Relaxed structures from a DFT study of these cases:
- In on Ti's site in TiSi2 (Fddd)
- In on Si's site in TiSi2 (Fddd)

They can include metastable forms and reference structures, such as a clean host or a free molecule. Learned potentials proposed many of the starting structures, and made any amorphous part.

A periodic cell (InSi128Ti63), relaxed in r2SCAN:
192
Lattice="9.5576 8.2293 8.5228 -9.5576 -8.2293 8.5228 9.5576 -8.2293 -8.5228" pbc="T T T"
Si 8.36 -8.954 -6.392
Ti 8.362 -6.201 -6.394
Si 4.785 -11.017 -4.268
Si 7.168 -9.573 -4.263
Ti 4.776 -8.233 -4.258
Si 7.164 -6.906 -4.259
Si 4.773 -5.453 -4.256
Si 9.541 -5.457 -4.263
Ti 11.927 -4.12 -4.263
Ti 3.587 -10.272 -2.158
Si 3.586 -13.061 -2.143
Si 5.985 -8.941 -2.138
Si 3.58 -7.507 -2.13
Si 8.369 -7.507 -2.13
Ti 5.977 -6.172 -2.127
Ti 10.752 -6.161 -2.137
Si 3.581 -4.83 -2.132
Si 8.361 -4.831 -2.118
Si 13.138 -4.837 -2.131
Si 5.971 -3.384 -2.126
Si 10.767 -3.378 -2.095
Ti 13.144 -2.072 -2.103
Ti 8.36 -2.043 -2.103
Si 2.46 -11.14 -0.122
Si 2.406 -13.686 0.002
Ti 0.02 -12.35 0.002
Si 4.797 -9.595 -0.029
Ti 2.369 -8.224 0.002
Ti 7.172 -8.224 -0.005
Si 4.777 -6.886 0.001
Si 9.56 -6.894 -0.001
Si 11.944 -5.453 0
Si 2.386 -5.44 -0.008
Si 7.166 -5.448 0.004
Ti 4.776 -4.118 0.001
Ti 9.554 -4.119 0.014
Ti 14.334 -4.11 -0.003
Si 2.391 -2.773 -0.001
Si 7.162 -2.787 0.007
Si 11.953 -2.777 0.022
Si 4.779 -1.344 0.002
Si 9.551 -1.338 0.022
Si 14.343 -1.327 0.007
Ti 2.393 -0.015 -0.005
Ti 7.171 -0.004 -0.003
Ti 11.951 0.004 0.014
Si 1.195 -13.272 2.131
Si -1.358 -11.75 2.072
In 1.195 -10.287 2.131
Ti 5.971 -10.287 2.131
Si 8.365 -8.946 2.127
Si 3.747 -8.823 2.072
Si 5.999 -7.48 2.131
Si 1.195 -7.301 2.131
Ti 8.365 -6.169 2.131
Ti -1.196 -6.143 2.133
Ti 3.585 -6.143 2.129
Si 1.195 -4.793 2.131
Si 5.976 -4.831 2.135
Si 10.752 -4.835 2.131
Si -1.198 -3.39 2.131
Si 3.587 -3.39 2.13
Si 8.357 -3.392 2.132
Si 13.148 -3.392 2.13
Ti 1.195 -2.057 2.131
Ti 5.974 -2.057 2.131
Ti 10.752 -2.057 2.131
Ti 15.53 -2.057 2.131
Si 3.587 -0.725 2.131
Si 8.357 -0.722 2.13
Si 13.148 -0.722 2.132
Si 1.195 0.678 2.131
Si 5.976 0.716 2.126
Si 10.752 0.721 2.131
Si 15.528 0.716 2.135
Ti 3.585 2.028 2.133
Ti 8.365 2.054 2.13
Ti 13.139 2.054 2.131
Si 3.747 -11.75 2.19
Si -1.358 -8.823 2.19
Ti 11.951 -4.119 4.247
Si 9.551 -2.777 4.24
Si 11.953 -1.338 4.24
Ti 9.554 0.004 4.247
Ti -2.39 -12.344 4.258
Si 4.797 -10.979 4.29
Si -2.408 -9.595 4.29
Si 7.181 -9.564 4.258
Ti -4.782 -8.224 4.267
Ti 0.02 -8.224 4.259
Ti 4.779 -8.229 4.258
Si -2.388 -6.886 4.26
Si 2.406 -6.887 4.26
Si 7.174 -6.89 4.267
Si 9.561 -5.453 4.261
Si 0.004 -5.44 4.269
Si 4.783 -5.438 4.264
Ti -2.386 -4.118 4.26
Ti 2.393 -4.099 4.267
Ti 7.171 -4.11 4.265
Si -0.002 -2.773 4.263
Si 4.779 -2.771 4.26
Si 2.391 -1.341 4.263
Si 7.162 -1.327 4.255
Ti -0.004 -0.015 4.267
Ti 4.776 0.004 4.26
Si 2.386 1.326 4.269
Si 7.166 1.333 4.257
Si 11.944 1.339 4.261
Si 4.777 2.771 4.26
Si 9.56 2.779 4.263
Ti 7.172 4.109 4.267
Ti 11.949 4.114 4.26
Si -0.071 -11.14 4.383
Si 2.46 -9.434 4.383
Ti -5.975 -10.282 6.392
Si 1.18 -8.966 6.428
Si 5.976 -8.96 6.397
Si -3.595 -8.941 6.399
Si -5.98 -7.507 6.391
Si -1.191 -7.507 6.391
Si 3.586 -7.513 6.405
Si 8.366 -7.514 6.391
Ti -3.588 -6.172 6.389
Ti 1.195 -6.183 6.386
Ti 5.97 -6.172 6.395
Ti 10.753 -6.161 6.398
Si -1.192 -4.83 6.393
Si 3.578 -4.837 6.393
Si 8.367 -4.837 6.393
Si -3.582 -3.384 6.387
Si 1.194 -3.395 6.395
Si 5.962 -3.402 6.385
Si 10.737 -3.378 6.356
Ti -1.193 -2.053 6.392
Ti 3.583 -2.062 6.392
Ti 8.36 -2.072 6.365
Si 1.195 -0.719 6.395
Si 5.971 -0.731 6.387
Si 10.767 -0.736 6.356
Si 3.581 0.715 6.393
Si 8.361 0.717 6.379
Ti 10.752 2.046 6.398
Ti 5.977 2.058 6.389
Si 8.369 3.393 6.391
Si 5.985 4.827 6.399
Si 10.753 4.834 6.389
Ti 8.364 6.167 6.392
Si 9.487 -1.204 8.401
Ti 7.171 -8.226 8.524
Si -4.775 -6.906 8.52
Si 0.003 -6.891 8.523
Si 4.781 -6.896 8.527
Si 9.561 -6.903 8.515
Si -2.384 -5.453 8.518
Si 7.17 -5.458 8.524
Si 2.387 -5.45 8.522
Ti -4.779 -4.114 8.526
Ti -0.002 -4.115 8.524
Ti 4.775 -4.12 8.517
Si -2.376 -2.78 8.527
Si 2.389 -2.779 8.525
Si 7.15 -2.749 8.494
Si 0.001 -1.336 8.525
Si 4.766 -1.334 8.527
Ti 2.391 0 8.524
Ti 7.168 0 8.526
Si 4.773 1.339 8.518
Si 9.541 1.342 8.525
Si 7.164 2.792 8.52
Ti 9.554 4.13 8.517
Si 7.168 5.458 8.525
Si 9.556 6.888 8.522
Si 3.582 -3.398 10.65
Si 5.971 3.398 10.649
Si -3.559 -4.864 10.653
Si 5.948 -4.864 10.654
Si 1.195 -4.835 10.654
Si -1.193 -3.398 10.657
Ti 1.195 -2.057 10.654
Ti 5.976 -2.057 10.654
Si 3.582 -0.716 10.657
Si 1.195 0.72 10.654
Si 5.948 0.75 10.653
Ti 3.582 2.06 10.653
Si 0.001 -2.779 12.782
Si 4.766 -2.78 12.78
Si 2.389 -1.336 12.782
Ti -0.002 0 12.783
Si 2.387 1.335 12.785
Si 4.781 2.782 12.78
Si 1.194 -0.719 14.912

A periodic cell (InSi127Ti64), relaxed in r2SCAN:
192
Lattice="9.5576 8.2293 8.5228 -9.5576 -8.2293 8.5228 9.5576 -8.2293 -8.5228" pbc="T T T"
Si 8.339 -8.973 -6.366
Si 4.772 -11.011 -4.257
Si 7.159 -6.902 -4.253
Si 9.569 -5.483 -4.272
Ti 7.167 -4.121 -4.269
Si 7.144 -9.576 -4.247
Ti 9.505 -8.263 -4.161
Si 3.584 -13.061 -2.124
Ti 3.58 -10.286 -2.127
Si 5.962 -8.948 -2.12
Si 3.58 -7.509 -2.127
Si 8.344 -7.499 -2.096
Ti 5.965 -6.167 -2.126
Ti 10.748 -6.169 -2.111
Si 3.581 -4.834 -2.133
Si 8.363 -4.831 -2.138
Si 13.149 -4.831 -2.123
Si 5.979 -3.394 -2.135
Si 10.752 -3.394 -2.132
Ti 13.143 -2.057 -2.13
Si 2.378 -13.712 0.011
Si 2.387 -11.006 0.003
Si 4.775 -9.57 0.005
Ti 2.388 -8.233 0.001
Ti 7.161 -8.233 0.013
Si 0.001 -6.891 0.001
Si 4.777 -6.897 0.001
Si 9.556 -6.895 0.012
Si 2.393 -5.459 0
Si 7.172 -5.455 0
Si 11.95 -5.451 0.004
Ti 0.005 -4.112 0.007
Ti 4.786 -4.124 -0.007
Ti 9.559 -4.118 -0.002
Si 2.401 -2.792 -0.011
Si 7.175 -2.781 -0.004
Si 11.947 -2.778 0.001
Si 0.013 -1.322 0.015
Si 4.803 -1.346 -0.015
Si 9.56 -1.34 -0.001
Si 14.334 -1.336 0.002
Ti 11.946 -0.001 -0.001
Ti 16.716 -0.003 -0.001
Ti -1.255 -14.362 2.12
Si 1.195 -12.966 2.131
Si -1.202 -11.606 2.128
Si 3.591 -11.606 2.133
Ti 1.195 -10.268 2.131
Ti 5.976 -10.283 2.133
Si -1.196 -8.947 2.128
Si 3.585 -8.947 2.133
Si 8.363 -8.949 2.133
Si 1.195 -7.511 2.131
Si 5.97 -7.51 2.133
Ti -1.194 -6.177 2.132
Ti 3.584 -6.177 2.13
Ti 8.362 -6.172 2.132
Si 1.195 -4.866 2.131
Si 5.975 -4.838 2.127
Si 10.752 -4.833 2.131
Si -1.205 -3.407 2.137
Si 3.594 -3.407 2.125
Si 8.367 -3.396 2.128
Si 13.138 -3.396 2.134
Ti 1.195 -2.151 2.131
Ti 5.98 -2.062 2.128
Ti 10.752 -2.058 2.131
Ti 15.524 -2.062 2.134
Si 3.608 -0.743 2.105
Si 8.367 -0.721 2.13
Si 13.138 -0.721 2.132
In 1.195 0.703 2.131
Si 5.984 0.722 2.128
Si 10.752 0.72 2.131
Si 15.52 0.722 2.134
Ti 8.369 2.057 2.132
Ti 13.136 2.057 2.13
Si 2.376 -1.322 4.247
Ti 2.399 -12.335 4.265
Si 0.002 -11.006 4.259
Si 4.787 -11 4.265
Si -2.386 -9.57 4.257
Si 2.392 -9.564 4.264
Si 7.169 -9.563 4.265
Ti 0.001 -8.233 4.26
Ti 4.778 -8.226 4.263
Ti 9.555 -8.228 4.251
Si -2.387 -6.897 4.26
Si 2.388 -6.891 4.261
Si 7.16 -6.884 4.253
Si -0.003 -5.459 4.262
Si 9.555 -5.451 4.257
Si 4.775 -5.447 4.256
Ti -2.396 -4.124 4.269
Ti 2.385 -4.112 4.254
Ti 7.165 -4.111 4.256
Ti 11.945 -4.118 4.264
Si -0.012 -2.792 4.272
Si 4.778 -2.777 4.257
Si 9.557 -2.778 4.261
Si 7.17 -1.336 4.259
Si 11.944 -1.34 4.263
Ti 4.788 -0.003 4.262
Ti 9.559 -0.001 4.262
Ti 14.328 -0.003 4.266
Si 7.174 1.339 4.264
Si 11.945 1.337 4.262
Si 4.803 2.789 4.278
Si 9.559 2.779 4.264
Si 14.33 2.777 4.261
Ti 7.177 4.121 4.269
Ti 11.945 4.115 4.26
Si 2.473 1.381 4.354
Ti -5.971 -10.279 6.386
Ti -1.191 -10.286 6.389
Si 5.969 -8.95 6.392
Si -3.573 -8.948 6.381
Si 1.195 -8.95 6.392
Si -5.955 -7.499 6.358
Si -1.191 -7.509 6.389
Si 3.581 -7.509 6.392
Si 8.341 -7.525 6.367
Ti -3.576 -6.167 6.388
Ti 1.194 -6.173 6.392
Ti 5.964 -6.17 6.383
Ti 10.757 -6.169 6.372
Si -1.191 -4.834 6.394
Si 3.578 -4.835 6.386
Si 8.356 -4.831 6.384
Si -3.589 -3.394 6.396
Si 1.195 -3.396 6.391
Si 5.968 -3.392 6.384
Si 10.753 -3.394 6.394
Ti -1.198 -2.05 6.398
Ti 3.583 -2.057 6.388
Ti 8.362 -2.057 6.391
Si 1.206 -0.716 6.417
Si 5.978 -0.721 6.392
Si 10.752 -0.72 6.392
Si 3.605 0.705 6.417
Si 8.366 0.721 6.392
Ti 5.983 2.059 6.401
Ti 10.753 2.056 6.392
Si 8.369 3.395 6.398
Si 5.978 4.837 6.4
Si 10.752 4.833 6.393
Ti 8.364 6.172 6.397
Ti -7.116 -8.263 8.423
Si 9.474 -6.848 8.43
Ti -2.381 -8.232 8.518
Si -4.769 -6.902 8.514
Si 0.002 -6.893 8.522
Si 4.773 -6.89 8.52
Si -2.383 -5.452 8.523
Si 2.388 -5.45 8.521
Si 7.144 -5.44 8.506
Ti -4.777 -4.121 8.53
Ti 0.002 -4.115 8.524
Ti 4.77 -4.108 8.515
Ti 9.548 -4.106 8.519
Si -2.388 -2.781 8.528
Si 2.387 -2.774 8.522
Si 7.16 -2.771 8.519
Si -0.001 -1.338 8.53
Si 4.778 -1.334 8.52
Si 9.555 -1.334 8.521
Ti 2.392 0.002 8.533
Ti 7.169 0.003 8.521
Si 4.787 1.346 8.531
Si 7.172 2.782 8.528
Ti 4.782 4.118 8.529
Si 7.169 5.452 8.527
Si 5.954 -4.83 10.65
Ti -5.913 -6.132 10.664
Si -3.565 -4.83 10.657
Si 1.195 -4.836 10.654
Si -1.19 -3.393 10.656
Si 3.58 -3.393 10.651
Ti 1.195 -2.057 10.654
Ti 5.971 -2.054 10.651
Si 3.584 -0.719 10.652
Si 1.195 0.719 10.654
Si 5.977 0.719 10.651
Ti 3.585 2.057 10.652
Si 5.972 3.391 10.657
Si 0.003 -2.774 12.785
Si 4.778 -2.781 12.779
Si 2.391 -1.338 12.777
Ti 4.786 -0.004 12.772
Si 2.391 1.334 12.772
Si 4.775 2.775 12.784
Si 1.183 -0.716 14.89
